Relaxed structures: F-43m HfPdSn(100) on I-42m Cu2CdSnTe4(001)

2 cells of HfPdSn(100) on 1 of Cu2CdSnTe4(001), with [001] along [100]; the film is strained by −1.4% and −1.4% in the plane and +1.5% along its normal. The learned potential PET-MAD placed the film on the substrate, for up to three pairs of terminations. DFT then relaxed up to 6 Å on each side of the interface, with the rest of the substrate held and the rest of the film rigid, and the same atoms of each slab alone.

The interface (4 Cd, 8 Cu, 14 Hf, 14 Pd, 18 Sn and 16 Te atoms), relaxed in r2SCAN+rVV10:
74
Lattice="6.2137 0 0 0 6.2137 0 0 0 60.48" pbc="T T F"
Cu 3.115 0.028 7.449
Te 4.884 1.679 7.443
Te 1.371 4.562 7.443
Cd 3.104 3.095 9.151
Sn 6.209 6.207 9.223
Te 1.55 1.54 10.96
Te 4.655 4.668 10.959
Cu 3.107 0 12.286
Cu 0 3.107 12.286
Te 4.648 1.566 13.62
Te 1.566 4.648 13.62
Cd 0 0 15.374
Sn 3.107 3.107 15.374
Te 1.566 1.566 17.128
Te 4.648 4.648 17.128
Cu 3.107 0 18.461
Cu 0 3.107 18.461
Te 4.673 1.541 19.795
Te 1.541 4.673 19.795
Sn 0 0 21.549
Cd 3.107 3.107 21.549
Te 1.541 1.541 23.303
Te 4.673 4.673 23.303
Cu 3.107 0 24.637
Cu 0 3.107 24.637
Te 4.613 1.59 25.968
Te 1.599 4.623 25.967
Cd 6.198 6.199 27.581
Sn 3.092 3.093 27.845
Te 1.403 1.464 29.545
Te 4.801 4.696 29.541
Cu 6.208 3.08 30.983
Pd 3.102 6.187 31.043
Hf 1.546 1.543 32.54
Sn 4.671 1.548 32.514
Sn 1.531 4.614 32.514
Hf 4.657 4.619 32.54
Pd 6.208 6.188 34.146
Pd 3.101 3.082 34.162
Sn 1.548 1.526 35.744
Hf 4.659 1.528 35.736
Hf 1.544 4.635 35.736
Sn 4.654 4.637 35.744
Pd 6.208 3.081 37.339
Pd 3.101 6.188 37.339
Hf 1.548 1.528 38.939
Sn 4.654 1.528 38.939
Sn 1.548 4.635 38.939
Hf 4.654 4.635 38.939
Pd 3.101 3.081 40.538
Pd 6.208 6.188 40.538
Sn 1.548 1.528 42.137
Hf 4.654 1.528 42.137
Hf 1.548 4.635 42.137
Sn 4.654 4.635 42.137
Pd 6.208 3.081 43.737
Pd 3.101 6.188 43.737
Hf 1.548 1.528 45.336
Sn 4.654 1.528 45.336
Sn 1.548 4.635 45.336
Hf 4.654 4.635 45.336
Pd 3.101 3.081 46.936
Pd 6.208 6.188 46.936
Sn 1.544 1.529 48.513
Hf 4.651 1.532 48.528
Hf 1.55 4.633 48.527
Sn 4.654 4.638 48.515
Pd 6.205 3.085 50.103
Pd 3.097 6.19 50.102
Hf 1.542 1.527 51.637
Hf 4.649 4.633 51.64
Sn 4.526 1.653 51.86
Sn 1.666 4.511 51.864
Pd 6.199 6.19 53.067

The strained slab of F-43m HfPdSn(100) alone (14 Hf, 14 Pd and 14 Sn atoms), relaxed in r2SCAN+rVV10:
42
Lattice="6.2137 0 0 0 6.2137 0 0 0 35.84" pbc="T T F"
Pd 3.1 6.188 6.932
Sn 4.754 1.628 8.209
Sn 1.445 4.533 8.209
Hf 1.541 1.532 8.397
Hf 4.658 4.629 8.397
Pd 3.1 3.081 9.957
Pd 6.206 6.188 9.957
Sn 1.545 1.529 11.543
Hf 4.652 1.526 11.523
Hf 1.548 4.637 11.523
Sn 4.654 4.634 11.543
Pd 6.207 3.082 13.125
Pd 3.1 6.189 13.125
Hf 1.546 1.529 14.724
Sn 4.653 1.529 14.724
Sn 1.546 4.635 14.724
Hf 4.653 4.635 14.724
Pd 3.1 3.082 16.324
Pd 6.207 6.189 16.324
Sn 1.546 1.529 17.923
Hf 4.653 1.529 17.923
Hf 1.546 4.635 17.923
Sn 4.653 4.635 17.923
Pd 6.207 3.082 19.522
Pd 3.1 6.189 19.522
Hf 1.546 1.529 21.122
Sn 4.653 1.529 21.122
Sn 1.546 4.635 21.122
Hf 4.653 4.635 21.122
Pd 3.1 3.082 22.721
Pd 6.207 6.189 22.721
Sn 1.543 1.53 24.299
Hf 4.65 1.532 24.314
Hf 1.548 4.634 24.313
Sn 4.653 4.639 24.3
Pd 6.204 3.086 25.888
Pd 3.095 6.191 25.888
Hf 1.541 1.528 27.423
Hf 4.647 4.633 27.425
Sn 4.525 1.653 27.645
Sn 1.664 4.512 27.65
Pd 6.198 6.19 28.852
